Relaxed structures from a DFT study of SiMe3Cl adsorbed on fluorinated monoclinic ZrO2(-111), with 18.0 F per nm²

They can include metastable forms and reference structures, such as a clean host or a free molecule. Learned potentials proposed many of the starting structures, and made any amorphous part.

A slab (C3ClF48H9O48SiZr36), relaxed in r2SCAN+rVV10 with the first 48 atoms held:
146
Lattice="11.9703 0 0 -4.9808 11.1149 0 0 0 32" pbc="T T F"
F 9.416 1.998 5.005
F 3.769 5.708 5.004
F -1.879 9.416 5
F 6.556 1.361 5.582
F 0.907 5.067 5.582
F 7.224 8.771 5.582
F 2.499 2.95 5.812
F 8.819 6.657 5.812
F 3.168 10.36 5.813
F -0.054 2.424 5.918
F 6.268 6.127 5.92
F 0.618 9.832 5.919
F 1.662 0.015 6.116
F 7.983 3.722 6.116
F 2.332 7.427 6.116
F 10.669 0.321 6.457
F 5.018 4.027 6.457
F -0.633 7.733 6.457
Zr 9.733 2.516 6.792
Zr 4.082 6.221 6.792
Zr -1.568 9.925 6.79
O 4.276 0.652 6.855
O -1.375 4.358 6.854
O 4.945 8.062 6.856
Zr 6.382 0.217 7.083
Zr 0.731 3.923 7.081
Zr 7.05 7.628 7.082
Zr 3.832 2.529 7.253
Zr -1.818 6.235 7.253
Zr 4.502 9.94 7.253
F 8.421 0.907 7.529
F 2.77 4.612 7.528
F -2.88 8.319 7.529
Zr 0.495 0.382 7.725
Zr 6.815 4.087 7.724
Zr 1.165 7.793 7.724
F 1.828 2.098 7.913
F 8.149 5.802 7.914
F 2.499 9.507 7.915
O 5.924 2.207 7.965
O 0.273 5.912 7.965
O 6.593 9.617 7.966
O -0.662 2.122 8.224
O 5.658 5.827 8.225
O 0.008 9.533 8.225
O 8.57 3.279 8.473
O 2.92 6.984 8.473
O -2.73 10.69 8.473
O 3.85 2.96 9.201
O -1.794 6.674 9.192
O 4.521 10.371 9.212
O 6.665 0.248 9.539
O 1.008 3.948 9.518
O 7.323 7.656 9.513
O 0.221 0.288 9.843
O 6.547 3.988 9.841
O 0.893 7.701 9.841
Zr 5.542 2.031 10.149
Zr -0.086 5.723 10.123
Zr 6.224 9.433 10.144
O 4.247 0.464 10.313
Zr -0.283 2.366 10.333
O -1.406 4.168 10.289
Zr 6.032 6.067 10.325
O 4.925 7.872 10.323
Zr 0.395 9.781 10.351
Zr 8.614 3.542 10.528
O 4.062 5.447 10.535
Zr 2.952 7.247 10.543
Zr -2.69 10.949 10.543
O 9.716 1.733 10.566
O -1.569 9.147 10.578
Zr -2.873 7.583 10.735
Zr 8.435 0.155 10.773
Zr 2.789 3.884 10.763
O 1.783 1.905 11.026
O 8.093 5.613 11.021
O 2.451 9.312 11.046
O 7.32 1.957 11.404
O 1.665 5.665 11.378
O -3.972 9.366 11.368
O 4.498 2.966 11.696
O -1.183 6.617 11.671
O 5.148 10.324 11.731
O -0.25 2.67 12.385
O 6.035 6.255 12.398
O 0.459 10.108 12.413
O 8.951 3.787 12.65
O 3.32 7.472 12.641
O 2.636 0.07 12.67
F 0.168 0.123 12.942
O 2.384 3.701 12.907
O -3.254 7.383 12.877
F 0.812 7.535 12.945
O 3.087 11.071 12.944
Zr 1.493 1.831 13.117
Zr 7.808 5.524 13.129
F 6.487 3.763 13.203
Zr 2.177 9.21 13.169
F 6.266 8.635 13.346
F -0.12 4.993 13.361
F 5.514 1.385 13.454
Zr -1.184 7.06 13.617
Zr 7.68 1.961 13.655
Zr 4.422 3.388 13.717
Zr -3.645 9.383 13.745
Zr 5.214 10.758 13.705
Zr 1.924 5.717 13.773
O 9.748 1.545 13.861
O -1.537 8.961 13.909
O 3.995 5.303 14.017
Zr -1.417 3.402 14.111
Zr 4.901 7.097 14.089
Zr -0.724 10.827 14.128
F 3.216 1.849 14.437
F -2.374 5.554 14.427
F 4.018 9.214 14.384
F 0.309 2.155 14.74
F 6.69 5.971 14.756
F 1.019 9.616 14.776
F 2.641 7.263 14.924
F 8.457 3.372 14.977
F 6.724 10.25 15.003
F -2.802 10.785 15.014
F 0.148 6.662 15.063
F 7.242 1.008 15.231
F 1.755 4.555 15.274
F 8.272 8.189 15.251
F 5.374 3.181 15.371
F 4.559 0.188 15.928
F -1.068 3.885 15.907
F 5.14 7.536 15.917
Cl 9.545 0.145 16.62
H 1.044 0.719 16.866
H 7.055 8.936 17.28
H 0.122 2.082 17.521
C 0.472 1.069 17.724
Si 6.068 11.038 18.134
C 6.56 9.258 18.195
H 5.698 8.61 18.356
H 1.152 1.111 18.58
H 7.256 9.114 19.027
H 9.79 1.494 19.565
C 10.128 0.461 19.654
H 4.276 10.945 19.835
H 10.784 0.393 20.526

A slab (C3ClF48H9O48SiZr36), relaxed in r2SCAN+rVV10 with the first 48 atoms held:
146
Lattice="11.9703 0 0 -4.9808 11.1149 0 0 0 32" pbc="T T F"
F 9.416 1.998 5.005
F 3.769 5.708 5.004
F -1.879 9.416 5
F 6.556 1.361 5.582
F 0.907 5.067 5.582
F 7.224 8.771 5.582
F 2.499 2.95 5.812
F 8.819 6.657 5.812
F 3.168 10.36 5.813
F -0.054 2.424 5.918
F 6.268 6.127 5.92
F 0.618 9.832 5.919
F 1.662 0.015 6.116
F 7.983 3.722 6.116
F 2.332 7.427 6.116
F 10.669 0.321 6.457
F 5.018 4.027 6.457
F -0.633 7.733 6.457
Zr 9.733 2.516 6.792
Zr 4.082 6.221 6.792
Zr -1.568 9.925 6.79
O 4.276 0.652 6.855
O -1.375 4.358 6.854
O 4.945 8.062 6.856
Zr 6.382 0.217 7.083
Zr 0.731 3.923 7.081
Zr 7.05 7.628 7.082
Zr 3.832 2.529 7.253
Zr -1.818 6.235 7.253
Zr 4.502 9.94 7.253
F 8.421 0.907 7.529
F 2.77 4.612 7.528
F -2.88 8.319 7.529
Zr 0.495 0.382 7.725
Zr 6.815 4.087 7.724
Zr 1.165 7.793 7.724
F 1.828 2.098 7.913
F 8.149 5.802 7.914
F 2.499 9.507 7.915
O 5.924 2.207 7.965
O 0.273 5.912 7.965
O 6.593 9.617 7.966
O -0.662 2.122 8.224
O 5.658 5.827 8.225
O 0.008 9.533 8.225
O 8.57 3.279 8.473
O 2.92 6.984 8.473
O -2.73 10.69 8.473
O 3.852 2.96 9.198
O -1.797 6.673 9.195
O 4.522 10.372 9.209
O 6.663 0.244 9.527
O 1.005 3.945 9.51
O 7.321 7.659 9.513
O 0.222 0.289 9.842
O 6.544 3.988 9.84
O 0.893 7.698 9.838
Zr 5.557 2.021 10.13
Zr -0.093 5.724 10.124
Zr 6.223 9.433 10.14
O 4.252 0.463 10.313
Zr -0.285 2.363 10.336
O -1.403 4.167 10.295
Zr 6.033 6.068 10.331
O 4.92 7.871 10.319
Zr 0.389 9.773 10.34
Zr 8.611 3.543 10.54
Zr 2.954 7.241 10.542
Zr -2.693 10.952 10.544
O 9.721 1.736 10.566
O 4.066 5.44 10.551
O -1.577 9.149 10.565
Zr 2.77 3.883 10.748
Zr -2.878 7.589 10.74
Zr 8.43 0.17 10.77
O 1.78 1.908 11.033
O 8.091 5.618 11.018
O 2.451 9.307 11.037
O 7.327 1.956 11.391
O 1.666 5.66 11.367
O -3.977 9.371 11.37
O 4.48 2.948 11.679
O -1.176 6.63 11.676
O 5.143 10.334 11.722
O -0.241 2.658 12.397
O 6.047 6.296 12.4
O 0.426 10.04 12.404
O 8.985 3.819 12.65
O 2.657 0.085 12.662
O 3.326 7.469 12.66
F 0.17 0.124 12.943
O 2.401 3.699 12.902
O -3.25 7.391 12.88
O 3.062 11.078 12.912
F 6.503 3.794 12.991
F 0.84 7.503 12.965
Zr 1.505 1.827 13.14
Zr 7.823 5.532 13.131
Zr 2.18 9.215 13.145
F 5.524 1.294 13.34
F 6.232 8.647 13.34
F -0.107 4.99 13.364
Zr 4.486 3.366 13.633
Zr -1.166 7.057 13.624
Zr 7.597 1.961 13.741
Zr 5.184 10.769 13.68
Zr 1.943 5.684 13.792
Zr -3.684 9.378 13.776
O 9.697 1.548 13.879
O 4.043 5.247 14.033
O -1.573 8.947 13.965
Zr -1.423 3.388 14.095
Zr 4.906 7.084 14.099
Zr -0.74 10.797 14.102
F 3.283 1.879 14.435
F -2.37 5.575 14.437
F 3.984 9.251 14.421
F 0.31 2.141 14.75
F 6.667 5.89 14.755
F 0.997 9.56 14.754
F 8.418 3.39 14.975
F 2.728 7.171 14.976
F 6.666 10.264 14.997
F -2.835 10.828 14.99
F 5.794 2.96 15.088
F 0.176 6.654 15.07
F 7.323 0.807 15.226
F 1.764 4.523 15.286
F 8.187 8.179 15.259
F 4.6 0.202 15.889
F -1.078 3.905 15.879
F 5.222 7.587 15.899
Cl 9.871 0.441 16.796
H 2.049 9.568 16.823
H 3.447 8.667 17.441
H 6.602 1.362 17.504
C 2.687 9.41 17.691
Si 3.449 10.999 18.257
C 7.216 1.276 18.4
H 2.062 8.999 18.489
H 7.723 2.228 18.569
H 6.552 1.093 19.25
H 5.209 10.002 19.671
C 4.459 10.784 19.8
H 9.953 0.593 20.07
H 3.812 10.499 20.634

A slab (C3ClF48H9O48SiZr36), relaxed in r2SCAN+rVV10 with the first 48 atoms held:
146
Lattice="11.9703 0 0 -4.9808 11.1149 0 0 0 32" pbc="T T F"
F 9.416 1.998 5.005
F 3.769 5.708 5.004
F -1.879 9.416 5
F 6.556 1.361 5.582
F 0.907 5.067 5.582
F 7.224 8.771 5.582
F 2.499 2.95 5.812
F 8.819 6.657 5.812
F 3.168 10.36 5.813
F -0.054 2.424 5.918
F 6.268 6.127 5.92
F 0.618 9.832 5.919
F 1.662 0.015 6.116
F 7.983 3.722 6.116
F 2.332 7.427 6.116
F 10.669 0.321 6.457
F 5.018 4.027 6.457
F -0.633 7.733 6.457
Zr 9.733 2.516 6.792
Zr 4.082 6.221 6.792
Zr -1.568 9.925 6.79
O 4.276 0.652 6.855
O -1.375 4.358 6.854
O 4.945 8.062 6.856
Zr 6.382 0.217 7.083
Zr 0.731 3.923 7.081
Zr 7.05 7.628 7.082
Zr 3.832 2.529 7.253
Zr -1.818 6.235 7.253
Zr 4.502 9.94 7.253
F 8.421 0.907 7.529
F 2.77 4.612 7.528
F -2.88 8.319 7.529
Zr 0.495 0.382 7.725
Zr 6.815 4.087 7.724
Zr 1.165 7.793 7.724
F 1.828 2.098 7.913
F 8.149 5.802 7.914
F 2.499 9.507 7.915
O 5.924 2.207 7.965
O 0.273 5.912 7.965
O 6.593 9.617 7.966
O -0.662 2.122 8.224
O 5.658 5.827 8.225
O 0.008 9.533 8.225
O 8.57 3.279 8.473
O 2.92 6.984 8.473
O -2.73 10.69 8.473
O 3.849 2.96 9.203
O -1.795 6.672 9.194
O 4.521 10.37 9.207
O 6.663 0.249 9.534
O 1.008 3.949 9.522
O 7.323 7.653 9.51
O 0.221 0.288 9.842
O 6.547 3.988 9.841
O 0.892 7.698 9.84
Zr 5.539 2.032 10.148
Zr -0.086 5.724 10.126
Zr 6.229 9.428 10.136
O 4.246 0.464 10.31
Zr -0.282 2.366 10.338
O -1.406 4.168 10.295
Zr 6.03 6.065 10.326
O 4.925 7.87 10.319
Zr 0.391 9.78 10.348
Zr 8.615 3.543 10.53
O 4.06 5.446 10.535
Zr 2.953 7.246 10.543
Zr -2.693 10.95 10.545
O 9.716 1.733 10.566
O -1.57 9.147 10.577
Zr -2.874 7.584 10.736
Zr 8.431 0.157 10.759
Zr 2.788 3.882 10.769
O 1.782 1.906 11.03
O 8.093 5.613 11.022
O 2.446 9.311 11.039
O 7.32 1.959 11.402
O 1.668 5.665 11.384
O -3.974 9.364 11.364
O 4.502 2.965 11.703
O -1.184 6.62 11.673
O 5.147 10.319 11.714
O -0.245 2.673 12.389
O 6.027 6.245 12.398
O 0.452 10.108 12.41
O 3.329 7.49 12.645
O 2.643 0.076 12.665
O 8.941 3.783 12.66
F 0.172 0.12 12.931
O 2.386 3.698 12.914
O -3.258 7.384 12.877
F 0.814 7.533 12.946
O 3.085 11.069 12.919
Zr 1.491 1.827 13.127
Zr 7.802 5.527 13.127
F 6.491 3.758 13.22
Zr 2.176 9.214 13.162
F 6.245 8.625 13.333
F -0.126 4.993 13.363
F 5.528 1.38 13.465
Zr 7.689 1.953 13.647
Zr -1.187 7.056 13.619
Zr 4.427 3.386 13.722
Zr 5.207 10.751 13.672
O 9.753 1.538 13.828
Zr 1.92 5.711 13.779
Zr -3.659 9.376 13.766
O -1.548 8.957 13.92
O 3.994 5.3 14.023
Zr -1.415 3.395 14.125
Zr 4.894 7.099 14.106
Zr -0.734 10.822 14.117
F 3.223 1.847 14.438
F -2.384 5.554 14.427
F 3.999 9.248 14.421
F 0.304 2.147 14.749
F 6.681 5.972 14.759
F 1.001 9.594 14.764
F 2.651 7.253 14.932
F 8.473 3.335 14.996
F 6.695 10.237 14.985
F -2.814 10.792 15.008
F 0.153 6.664 15.062
F 7.297 0.948 15.218
F 1.752 4.551 15.278
F 8.251 8.177 15.255
F 5.384 3.161 15.38
F 4.582 0.193 15.916
F -1.048 3.927 15.897
F 5.134 7.548 15.93
Cl 9.894 0.413 16.705
H 1.733 10.083 16.914
H 6.877 1.954 17.396
H 3.011 8.989 17.488
C 2.389 9.847 17.75
Si 8.403 0.194 18.216
C 7.473 1.793 18.294
H 8.155 2.637 18.415
H 1.759 9.559 18.597
H 6.796 1.78 19.154
H 5.026 10.093 19.645
C 4.43 11.001 19.744
H 10.088 0.718 19.946
H 3.771 10.884 20.609

A slab (C3ClF48H9O48SiZr36), relaxed in r2SCAN+rVV10 with the first 48 atoms held:
146
Lattice="11.9703 0 0 -4.9808 11.1149 0 0 0 32" pbc="T T F"
F 9.416 1.998 5.005
F 3.769 5.708 5.004
F -1.879 9.416 5
F 6.556 1.361 5.582
F 0.907 5.067 5.582
F 7.224 8.771 5.582
F 2.499 2.95 5.812
F 8.819 6.657 5.812
F 3.168 10.36 5.813
F -0.054 2.424 5.918
F 6.268 6.127 5.92
F 0.618 9.832 5.919
F 1.662 0.015 6.116
F 7.983 3.722 6.116
F 2.332 7.427 6.116
F 10.669 0.321 6.457
F 5.018 4.027 6.457
F -0.633 7.733 6.457
Zr 9.733 2.516 6.792
Zr 4.082 6.221 6.792
Zr -1.568 9.925 6.79
O 4.276 0.652 6.855
O -1.375 4.358 6.854
O 4.945 8.062 6.856
Zr 6.382 0.217 7.083
Zr 0.731 3.923 7.081
Zr 7.05 7.628 7.082
Zr 3.832 2.529 7.253
Zr -1.818 6.235 7.253
Zr 4.502 9.94 7.253
F 8.421 0.907 7.529
F 2.77 4.612 7.528
F -2.88 8.319 7.529
Zr 0.495 0.382 7.725
Zr 6.815 4.087 7.724
Zr 1.165 7.793 7.724
F 1.828 2.098 7.913
F 8.149 5.802 7.914
F 2.499 9.507 7.915
O 5.924 2.207 7.965
O 0.273 5.912 7.965
O 6.593 9.617 7.966
O -0.662 2.122 8.224
O 5.658 5.827 8.225
O 0.008 9.533 8.225
O 8.57 3.279 8.473
O 2.92 6.984 8.473
O -2.73 10.69 8.473
O 3.849 2.961 9.203
O -1.795 6.673 9.194
O 4.522 10.37 9.207
O 6.663 0.249 9.533
O 1.009 3.949 9.521
O 7.324 7.653 9.511
O 0.221 0.289 9.842
O 6.547 3.989 9.841
O 0.892 7.698 9.84
Zr 5.54 2.032 10.148
Zr -0.086 5.724 10.126
Zr 6.229 9.429 10.137
O 4.247 0.465 10.309
Zr -0.282 2.366 10.337
O -1.406 4.169 10.295
Zr 6.03 6.065 10.326
O 4.925 7.87 10.319
Zr 0.391 9.78 10.347
Zr 8.615 3.543 10.53
O 4.061 5.446 10.537
Zr 2.953 7.246 10.543
Zr -2.693 10.951 10.545
O 9.716 1.733 10.565
O -1.57 9.147 10.577
Zr -2.874 7.585 10.737
Zr 8.431 0.158 10.758
Zr 2.787 3.882 10.768
O 1.782 1.906 11.03
O 8.093 5.613 11.022
O 2.446 9.311 11.038
O 7.32 1.959 11.402
O 1.668 5.666 11.384
O -3.974 9.365 11.364
O 4.5 2.963 11.702
O -1.183 6.621 11.673
O 5.148 10.321 11.714
O -0.245 2.672 12.389
O 6.029 6.249 12.398
O 0.452 10.107 12.409
O 3.33 7.492 12.646
O 2.644 0.077 12.665
O 8.944 3.785 12.658
F 0.171 0.12 12.933
O 2.385 3.697 12.914
O -3.258 7.384 12.878
F 0.816 7.532 12.947
O 3.085 11.069 12.917
Zr 1.491 1.827 13.128
Zr 7.802 5.527 13.128
F 6.491 3.758 13.211
Zr 2.177 9.215 13.16
F 6.244 8.627 13.333
F -0.124 4.992 13.363
F 5.527 1.378 13.463
Zr -1.185 7.057 13.62
Zr 7.686 1.953 13.65
Zr 4.428 3.384 13.719
Zr 5.206 10.751 13.673
O 9.75 1.539 13.832
Zr 1.921 5.709 13.781
Zr -3.661 9.376 13.766
O -1.549 8.957 13.921
O 3.997 5.298 14.018
Zr -1.416 3.396 14.121
Zr 4.894 7.099 14.105
Zr -0.735 10.822 14.116
F 3.224 1.847 14.44
F -2.383 5.555 14.427
F 3.996 9.251 14.424
F 0.303 2.147 14.749
F 6.68 5.968 14.759
F 1 9.59 14.761
F 2.659 7.248 14.934
F 8.467 3.339 14.993
F 6.691 10.239 14.987
F -2.816 10.794 15.006
F 0.156 6.662 15.062
F 7.294 0.941 15.215
F 1.756 4.549 15.279
F 8.247 8.177 15.256
F 5.392 3.158 15.373
F 4.582 0.187 15.917
F -1.049 3.927 15.893
F 5.139 7.553 15.928
Cl 9.881 0.44 16.712
H 1.854 9.867 16.884
H 6.721 1.713 17.45
H 3.199 8.861 17.46
C 2.516 9.67 17.726
Si 8.413 0.084 18.219
C 7.353 1.598 18.33
H 7.961 2.498 18.442
H 1.898 9.33 18.561
H 6.704 1.52 19.207
H 5.126 10.088 19.63
C 4.46 10.945 19.744
H 10.05 0.709 19.964
H 3.812 10.759 20.605
